Relaxed structures from a DFT study of randomly placed Al atoms on Nb sites in Al3Nb (I4/mmm); D022 structure, 3.1 per 100 lattice sites, or 12% of the Nb sites

They can include metastable forms, forms that only their symmetry keeps from distorting, and reference structures, such as a clean host or a free molecule. Many lattices were held, and may come from another functional. Learned potentials proposed many of the starting structures, and made any amorphous part.

A periodic cell (150 Al and 42 Nb atoms), relaxed in PBEsol with the lattice free:
192
Lattice="-7.7063 7.7146 -8.4985 3.8541 11.5681 8.4941 11.5688 3.8609 -8.5037" pbc="T T T"
Al 1.951 11.564 -14.859
Nb 5.771 9.657 -12.753
Al 3.872 11.557 -12.753
Nb 5.772 13.477 -12.765
Al 7.691 7.737 -12.748
Nb 1.976 9.622 -12.725
Al 0.048 11.543 -12.684
Nb 1.959 13.479 -12.732
Al 7.722 13.498 -10.655
Al 5.797 15.395 -10.66
Al 1.963 7.684 -10.61
Al 5.783 7.717 -10.618
Al 0.045 9.607 -10.622
Al 3.882 9.627 -10.596
Al 7.699 9.659 -10.629
Al -1.91 11.56 -10.644
Al 2 11.56 -10.602
Al 5.787 11.577 -10.624
Al 0.049 13.513 -10.623
Al 3.871 13.502 -10.624
Al -1.911 9.633 -8.589
Nb 7.71 15.441 -8.55
Nb 7.713 19.276 -8.556
Al 1.934 5.773 -8.483
Al 9.642 5.786 -8.523
Nb -3.863 7.703 -8.536
Nb 0.012 7.689 -8.52
Nb 3.892 7.688 -8.452
Nb 7.719 7.71 -8.504
Al 1.976 9.611 -8.499
Al 5.809 9.639 -8.481
Al 9.623 9.649 -8.497
Al 0.066 11.574 -8.53
Nb 3.899 11.568 -8.482
Nb 7.713 11.586 -8.508
Al 1.981 13.524 -8.514
Al 5.805 13.507 -8.507
Al 9.628 13.523 -8.513
Nb 3.896 15.452 -8.533
Al 1.954 17.37 -8.501
Al 5.798 17.365 -8.54
Nb 3.872 19.283 -8.502
Al 5.794 5.781 -8.441
Al -3.877 5.798 -6.38
Al 0.008 5.811 -6.368
Al 7.771 5.784 -6.352
Al 11.55 5.775 -6.383
Al -5.793 7.711 -6.395
Al -1.936 7.706 -6.412
Al 1.945 7.723 -6.362
Al 9.633 7.713 -6.362
Al -3.853 9.612 -6.407
Al 0.014 9.596 -6.4
Al 3.878 9.638 -6.351
Al 11.51 9.647 -6.369
Al 7.722 9.654 -6.364
Al -5.785 11.517 -6.381
Al -1.947 11.546 -6.43
Al 1.991 11.573 -6.381
Al 5.793 11.579 -6.369
Al 9.618 11.588 -6.369
Al 0.022 13.535 -6.432
Al 3.888 13.518 -6.388
Al 7.708 13.508 -6.383
Al 1.955 15.442 -6.398
Al 5.805 15.437 -6.386
Al 9.618 15.43 -6.377
Al 3.891 17.347 -6.376
Al 0.018 17.354 -6.387
Al 7.719 17.355 -6.397
Al 5.809 19.263 -6.377
Al 9.625 19.299 -6.386
Al 3.927 21.201 -6.355
Al 7.711 21.207 -6.397
Al 5.795 3.853 -6.312
Al 3.818 5.789 -6.329
Al 5.805 7.733 -6.332
Al 1.95 19.254 -6.345
Nb -1.93 5.804 -4.251
Al -3.857 7.716 -4.262
Al 11.544 7.697 -4.26
Nb -1.917 9.637 -4.3
Al 13.465 9.623 -4.292
Al -3.862 11.561 -4.304
Al 0.009 11.569 -4.295
Al 11.546 11.577 -4.268
Nb -1.903 13.491 -4.342
Nb 1.919 13.509 -4.282
Al 0.006 15.424 -4.273
Al 3.877 15.414 -4.251
Nb 1.947 17.305 -4.261
Nb 5.816 17.338 -4.251
Al 0.011 19.261 -4.256
Al 7.721 19.276 -4.252
Al 5.759 1.975 -4.234
Al -0.004 3.884 -4.247
Al 3.826 3.86 -4.207
Al 5.805 5.696 -4.228
Nb 1.905 5.838 -4.209
Al -0.008 7.734 -4.247
Al 3.874 7.732 -4.195
Al 7.685 7.693 -4.22
Nb 1.921 9.663 -4.241
Nb 5.789 9.689 -4.217
Nb 9.618 9.654 -4.246
Al 3.858 11.599 -4.243
Al 7.71 11.594 -4.244
Nb 5.795 13.507 -4.241
Nb 9.612 13.511 -4.242
Al 7.712 15.427 -4.243
Al 11.541 15.418 -4.244
Nb 9.628 17.356 -4.247
Al 3.858 19.274 -4.237
Al -1.922 11.568 -2.163
Al 13.491 11.616 -2.158
Al -3.813 13.497 -2.175
Al -1.924 15.427 -2.165
Al -0.001 17.334 -2.153
Al 1.932 19.238 -2.171
Al 0.026 1.92 -2.132
Al 3.789 1.91 -2.15
Al -1.936 3.899 -2.125
Al 1.899 3.868 -2.131
Al -0.008 5.799 -2.104
Al 3.826 5.788 -2.124
Al -1.929 7.717 -2.126
Al 1.875 7.741 -2.094
Al 5.806 7.73 -2.147
Al 9.653 7.725 -2.138
Al -0.013 9.667 -2.117
Al 3.851 9.717 -2.108
Al 7.731 9.67 -2.121
Al 11.531 9.66 -2.142
Al 1.903 11.6 -2.12
Al 5.798 11.606 -2.104
Al 9.635 11.596 -2.121
Al -0.008 13.505 -2.142
Al 3.852 13.509 -2.12
Al 7.721 13.511 -2.1
Al 11.54 13.499 -2.134
Al 1.925 15.42 -2.129
Al 5.796 15.422 -2.106
Al 9.63 15.42 -2.107
Al 13.484 15.376 -2.14
Al 3.871 17.334 -2.135
Al 7.734 17.345 -2.101
Al 11.521 17.348 -2.125
Al 5.795 5.782 -0.101
Al 1.914 1.909 -0.017
Nb 3.843 3.826 -0.032
Nb -0.013 3.852 0.001
Al 1.919 5.802 0.035
Nb -0.039 7.727 0.027
Nb 7.738 7.742 -0.033
Al 3.871 7.757 -0.012
Al 1.904 9.663 0.017
Al 5.797 9.689 -0.03
Nb -0.017 11.6 0.013
Nb 3.834 11.625 0.017
Nb 7.737 11.593 0.03
Al -1.938 13.503 -0.021
Al 1.907 13.518 0.026
Al 5.793 13.516 0.014
Al 9.653 13.5 0.049
Al 13.494 13.493 -0.014
Nb -0.005 15.421 0.013
Nb 3.843 15.421 0.023
Nb 11.566 15.43 0.035
Al -1.933 17.346 -0.022
Al 1.919 17.35 -0.017
Nb 7.723 15.427 0.061
Al 3.858 5.776 2.074
Al 1.9 7.726 2.117
Al 5.816 7.721 2.062
Al -0.042 9.652 2.132
Al 3.852 9.682 2.102
Al 1.898 11.546 2.121
Al 5.788 11.558 2.123
Al -0.06 13.505 2.13
Al 3.882 13.506 2.132
Al 1.919 15.477 2.129
Al 7.661 13.502 2.158
Al 5.77 15.441 2.158
Al 3.852 7.692 4.169
Nb 1.922 9.637 4.221
Nb 5.778 9.615 4.203
Al 3.845 11.555 4.238
Nb 5.742 13.479 4.245
Al 1.914 13.501 4.258
Al 3.864 9.621 6.332
Al 5.772 11.534 6.338
Nb 3.843 11.557 8.458

A periodic cell (150 Al and 42 Nb atoms), relaxed in PBEsol with the lattice free:
192
Lattice="13.4946 -1.9378 -4.2423 -1.9397 5.7845 -12.7514 5.7778 13.4952 4.2558" pbc="T T T"
Nb 11.511 3.843 -16.958
Al 11.553 5.814 -14.866
Al 13.469 7.735 -14.891
Al 9.621 3.905 -14.84
Al 7.681 5.804 -14.845
Al 7.702 3.857 -12.729
Al 11.551 3.878 -12.746
Al 1.885 5.811 -12.735
Nb 5.779 5.806 -12.689
Nb 9.608 5.827 -12.715
Al 3.824 7.736 -12.727
Al 7.689 7.738 -12.713
Al 11.571 7.717 -12.743
Nb 9.62 9.626 -12.71
Nb 13.473 9.647 -12.749
Nb 5.777 9.658 -12.735
Al 11.545 11.562 -12.74
Al 15.396 11.554 -12.747
Nb 13.482 13.483 -12.711
Al 15.392 15.402 -12.708
Al 1.906 7.775 -10.661
Al 11.604 1.903 -10.631
Al 5.802 3.835 -10.595
Al 9.657 3.89 -10.631
Al 13.465 3.862 -10.625
Al -0.043 5.805 -10.628
Al 3.833 5.781 -10.611
Al 7.7 5.762 -10.597
Al 11.57 5.807 -10.608
Al 5.724 7.742 -10.603
Al 9.662 7.723 -10.591
Al 13.473 7.738 -10.613
Al 15.402 9.644 -10.625
Al 3.834 9.686 -10.64
Al 7.687 9.693 -10.601
Al 11.548 9.652 -10.596
Al 13.464 11.549 -10.6
Al 1.901 11.582 -10.642
Al 5.76 11.594 -10.624
Al 9.628 11.569 -10.6
Al 15.403 13.435 -10.597
Al 3.829 13.498 -10.635
Al 7.702 13.501 -10.63
Al 11.543 13.472 -10.599
Al 5.757 15.411 -10.613
Al 9.637 15.41 -10.6
Al 13.437 15.411 -10.589
Al 11.547 17.348 -10.573
Al 9.667 1.886 -8.518
Al 3.897 3.751 -8.491
Nb 7.774 3.792 -8.539
Nb 11.537 3.831 -8.526
Nb -0.008 3.871 -8.5
Al 5.738 5.723 -8.513
Al 1.935 5.761 -8.509
Al 9.629 5.801 -8.477
Al 13.451 5.81 -8.494
Nb 0.018 7.73 -8.512
Nb 3.794 7.729 -8.519
Al 7.641 7.682 -8.482
Nb 15.404 7.739 -8.491
Nb 11.558 7.751 -8.464
Al 13.481 9.647 -8.481
Al 1.9 9.68 -8.511
Al 5.752 9.656 -8.487
Nb 15.417 11.534 -8.488
Nb 3.824 11.589 -8.514
Nb 7.698 11.594 -8.483
Nb 11.544 11.551 -8.451
Al 5.753 13.503 -8.503
Al 9.629 13.481 -8.483
Al 13.466 13.463 -8.487
Nb 3.816 15.417 -8.471
Nb 7.712 15.394 -8.476
Nb 11.541 15.41 -8.456
Al 15.427 15.391 -8.493
Al 5.765 17.343 -8.472
Al 9.614 9.645 -8.43
Al 9.618 17.352 -8.42
Al 9.655 -0.015 -6.356
Al 13.462 -0.013 -6.372
Al 3.854 1.853 -6.379
Al 7.748 1.902 -6.375
Al 11.554 1.907 -6.383
Al 1.913 3.821 -6.382
Al 5.825 3.816 -6.418
Al 9.652 3.83 -6.385
Al 13.438 3.849 -6.4
Al 7.723 5.733 -6.42
Al 3.848 5.767 -6.41
Al 11.558 5.782 -6.382
Al 15.417 5.819 -6.394
Al 5.729 7.724 -6.414
Al 9.639 7.706 -6.368
Al 13.49 7.712 -6.358
Al 1.914 7.769 -6.371
Al 15.418 9.623 -6.352
Al 3.831 9.673 -6.387
Al 7.682 9.653 -6.383
Al 13.498 11.545 -6.353
Al 5.759 11.58 -6.378
Al 15.426 13.426 -6.377
Al 3.844 13.48 -6.365
Al 5.768 15.394 -6.354
Al 13.469 15.395 -6.372
Al 3.869 17.342 -6.356
Al 7.684 17.325 -6.357
Al 11.598 9.638 -6.331
Al 9.626 11.605 -6.344
Al 7.684 13.484 -6.342
Al 11.575 13.462 -6.342
Al 9.631 15.354 -6.335
Nb 5.79 1.906 -4.25
Nb 13.477 1.948 -4.274
Al 0.005 3.838 -4.282
Al 3.854 3.849 -4.325
Al 7.713 3.832 -4.262
Al 15.405 3.862 -4.284
Al 1.884 5.817 -4.288
Nb 5.798 5.772 -4.329
Nb 9.622 5.767 -4.268
Nb 13.504 5.76 -4.269
Al 3.837 7.711 -4.289
Al 7.717 7.719 -4.31
Al 11.571 7.699 -4.255
Nb 5.77 9.636 -4.278
Al 7.693 11.555 -4.253
Nb 13.548 13.481 -4.252
Nb 17.334 13.467 -4.256
Al 7.725 -0.013 -4.226
Al 11.558 0.013 -4.235
Nb 1.934 1.888 -4.229
Nb 9.641 1.928 -4.237
Al 11.555 3.853 -4.244
Al 15.427 7.693 -4.242
Nb 13.523 9.624 -4.213
Nb 17.336 9.618 -4.222
Al 9.669 9.699 -4.24
Al 15.437 11.541 -4.228
Al 3.852 11.564 -4.246
Al 11.618 11.574 -4.214
Nb 5.771 13.469 -4.237
Nb 9.636 13.457 -4.219
Al 3.868 15.394 -4.244
Al 7.706 15.408 -4.235
Al 11.601 15.368 -4.237
Al 1.903 3.827 -2.153
Al 3.89 5.785 -2.179
Al 5.784 7.712 -2.174
Al 5.823 0.003 -2.091
Al 7.718 1.943 -2.102
Al 11.554 1.937 -2.117
Al 3.864 1.967 -2.132
Al 5.798 3.856 -2.146
Al 9.633 3.861 -2.116
Al 13.49 3.853 -2.122
Al 7.699 5.782 -2.15
Al 11.573 5.768 -2.131
Al 15.416 5.767 -2.121
Al 9.643 7.674 -2.141
Al 13.504 7.687 -2.119
Al 17.336 7.694 -2.112
Al 3.861 9.641 -2.135
Al 7.672 9.645 -2.135
Al 11.616 9.631 -2.11
Al 15.425 9.619 -2.094
Al 17.342 11.544 -2.098
Al 5.768 11.564 -2.121
Al 9.64 11.602 -2.108
Al 13.523 11.563 -2.096
Al 3.857 13.468 -2.123
Al 7.69 13.475 -2.12
Al 11.594 13.481 -2.115
Al 5.772 15.385 -2.127
Nb 3.83 3.906 -0.061
Al 1.888 1.954 -0.011
Al 5.795 5.8 -0.023
Al 9.64 5.787 0.003
Nb 3.844 7.696 -0.039
Nb 7.715 7.725 -0.042
Nb 11.562 7.707 -0.013
Al 5.768 9.635 0
Al 9.639 9.632 -0.015
Al 13.494 9.632 0.022
Nb 7.707 11.56 0.027
Nb 11.558 11.562 0.034
Al 5.762 13.476 0.02
Al 9.637 13.479 0.041
Nb 15.436 11.557 0.061
Al 5.756 11.543 2.153
Al 9.635 11.514 2.161
Al 7.653 13.483 2.158

A periodic cell (150 Al and 42 Nb atoms), relaxed in PBEsol with the lattice free:
192
Lattice="-1.9265 -13.4907 -4.2561 13.4901 -1.9354 -4.2325 5.8039 -5.7818 12.7569" pbc="T T T"
Al 9.61 -15.428 -6.406
Al 7.694 -13.507 -6.385
Al 11.535 -13.516 -6.384
Al 9.607 -11.595 -6.387
Al 11.522 -9.649 -6.391
Nb 13.467 -17.292 -4.266
Al 7.707 -15.426 -4.26
Al 11.525 -15.415 -4.268
Nb 9.611 -13.513 -4.263
Al 11.53 -11.598 -4.279
Nb 9.602 -9.648 -4.278
Al 11.554 -7.728 -4.307
Nb 9.619 -5.783 -4.303
Al 11.541 -3.848 -4.321
Nb 1.951 -13.489 -4.241
Nb 5.783 -13.504 -4.211
Nb 13.471 -13.526 -4.247
Al 3.866 -11.558 -4.234
Al 7.699 -11.584 -4.248
Nb 5.803 -9.651 -4.231
Al 13.488 -9.715 -4.234
Al 7.699 -7.713 -4.244
Al 11.507 -9.647 -2.157
Al 9.632 -7.704 -2.151
Al 13.467 -7.701 -2.152
Al 11.539 -5.767 -2.164
Al 13.469 -3.837 -2.153
Al 11.54 -17.331 -2.142
Al 5.843 -15.419 -2.102
Al 9.621 -15.422 -2.132
Al 13.464 -15.4 -2.125
Al -0.013 -13.475 -2.148
Al 7.725 -13.485 -2.109
Al 11.534 -13.506 -2.136
Al 3.873 -13.444 -2.109
Al 1.937 -11.562 -2.102
Al 5.82 -11.558 -2.096
Al 9.626 -11.576 -2.141
Al 13.484 -11.633 -2.122
Al -0.004 -9.696 -2.116
Al 3.891 -9.664 -2.083
Al 7.725 -9.638 -2.114
Al 1.999 -7.742 -2.062
Al 5.807 -7.727 -2.091
Al 3.903 -5.81 -2.068
Al 7.71 -5.788 -2.115
Al 5.803 -3.865 -2.102
Al 9.627 -3.855 -2.142
Al 7.701 -1.934 -2.113
Nb -0.004 -3.823 -0.069
Al 9.647 -17.361 -0.004
Al 13.465 -17.325 -0.013
Al 3.871 -15.396 0.006
Nb 7.742 -15.413 0.012
Nb 11.537 -15.421 -0.002
Al 1.933 -13.47 0.002
Al 5.832 -13.471 0.03
Al 9.648 -13.482 0.004
Al 13.474 -13.517 0.007
Nb 3.897 -11.565 0.035
Nb 7.736 -11.553 0.027
Nb 11.557 -11.566 -0.033
Nb 15.413 -11.606 0.035
Al 1.95 -9.664 0.043
Al 5.823 -9.642 0.04
Al 9.636 -9.64 0.005
Al 13.49 -9.639 -0.037
Nb 7.728 -7.716 0.027
Nb 11.538 -7.713 -0.049
Al 15.41 -7.657 0.004
Al 5.809 -5.792 0.041
Al 9.631 -5.778 -0.003
Al 13.468 -5.761 -0.039
Nb 7.716 -3.854 0.045
Nb 11.547 -3.847 -0.023
Al 1.94 -1.91 -0.039
Al 5.8 -1.93 0.042
Nb 3.906 -7.741 0.081
Al 1.94 -5.808 0.05
Nb 3.886 -3.854 0.062
Al 13.477 -19.27 2.093
Al 11.564 -17.351 2.119
Al 15.409 -17.358 2.136
Al 7.762 -17.34 2.138
Al 1.894 -15.37 2.09
Al 5.864 -15.401 2.138
Al 9.656 -15.418 2.137
Al 13.472 -15.442 2.13
Al 7.753 -13.475 2.145
Al 11.561 -13.498 2.121
Al 15.355 -13.518 2.137
Al 3.884 -13.438 2.14
Al 1.938 -11.574 2.126
Al 9.654 -11.563 2.139
Al 13.457 -11.567 2.122
Al 15.399 -9.655 2.142
Al 11.555 -9.639 2.106
Al 1.952 -7.737 2.149
Al 9.646 -7.714 2.137
Al 13.435 -7.701 2.097
Al 11.557 -5.773 2.108
Al 15.394 -5.731 2.089
Al 9.649 -3.87 2.146
Al 1.913 -3.804 2.128
Al 3.83 -1.904 2.147
Al 5.828 -11.558 2.168
Al 3.89 -9.661 2.186
Al 7.742 -9.637 2.17
Al 5.817 -7.727 2.193
Al 3.906 -5.799 2.192
Al 7.741 -5.804 2.163
Al 5.808 -3.886 2.177
Al 11.587 -19.274 4.248
Al 15.417 -19.283 4.23
Nb 13.488 -17.364 4.245
Nb 1.914 -17.277 4.169
Nb 5.82 -17.298 4.239
Al 3.871 -15.399 4.233
Nb 1.934 -13.499 4.234
Nb 13.454 -13.508 4.242
Al 15.378 -11.527 4.236
Nb 13.447 -9.608 4.214
Al 15.455 -7.736 4.202
Nb 13.495 -5.785 4.215
Nb 17.365 -17.387 4.28
Nb 9.672 -17.343 4.268
Al 7.76 -15.407 4.274
Al 11.573 -15.436 4.262
Al 15.428 -15.427 4.263
Nb 5.809 -13.504 4.279
Nb 9.675 -13.5 4.267
Al 17.302 -13.404 4.27
Al 3.876 -11.571 4.318
Al 7.746 -11.585 4.295
Al 11.561 -11.561 4.26
Nb 9.655 -9.642 4.295
Al 3.859 -7.702 4.33
Al 7.751 -7.726 4.321
Al 11.562 -7.699 4.256
Nb 5.849 -5.797 4.325
Nb 9.655 -5.794 4.284
Al 7.754 -3.855 4.274
Al 3.862 -3.844 4.276
Nb 5.824 -9.641 4.367
Al 3.868 -17.308 6.338
Al 17.344 -11.588 6.347
Al 15.384 -9.633 6.326
Al 17.346 -7.667 6.326
Al 9.677 -19.269 6.387
Al 11.588 -17.357 6.391
Al 7.763 -17.327 6.392
Al 5.817 -15.417 6.409
Al 9.681 -15.424 6.402
Al 13.492 -15.444 6.371
Al 3.863 -13.529 6.411
Al 7.762 -13.517 6.412
Al 11.593 -13.509 6.394
Al 15.356 -13.502 6.356
Al 5.849 -11.607 6.44
Al 9.689 -11.596 6.41
Al 13.479 -11.565 6.357
Al 3.86 -9.667 6.422
Al 7.765 -9.701 6.449
Al 11.585 -9.64 6.405
Al 9.69 -7.711 6.431
Al 13.492 -7.701 6.355
Al 3.861 -5.763 6.378
Al 11.59 -5.779 6.396
Al 7.758 -5.732 6.405
Al 5.808 -3.855 6.38
Al 5.83 -7.717 6.451
Al 5.82 -17.352 8.499
Al 9.703 -13.526 8.542
Nb 11.594 -11.577 8.533
Al 5.862 -9.712 8.545
Al 9.671 -9.637 8.54
Al 13.509 -9.647 8.501
Al 3.975 -7.822 8.506
Al 7.663 -7.7 8.526
Nb 11.618 -7.71 8.53
Nb 15.416 -7.713 8.47
Al 5.766 -5.754 8.489
Al 9.671 -5.78 8.525
Nb 7.748 -15.412 8.555
Al 5.781 -13.494 8.563
Nb 7.799 -11.646 8.576
Al 5.83 -11.588 10.637
Al 5.827 -7.694 10.586
Al 9.703 -7.709 10.636
Al 7.747 -5.71 10.621
Al 7.787 -9.692 10.652
Nb 5.793 -5.772 12.685
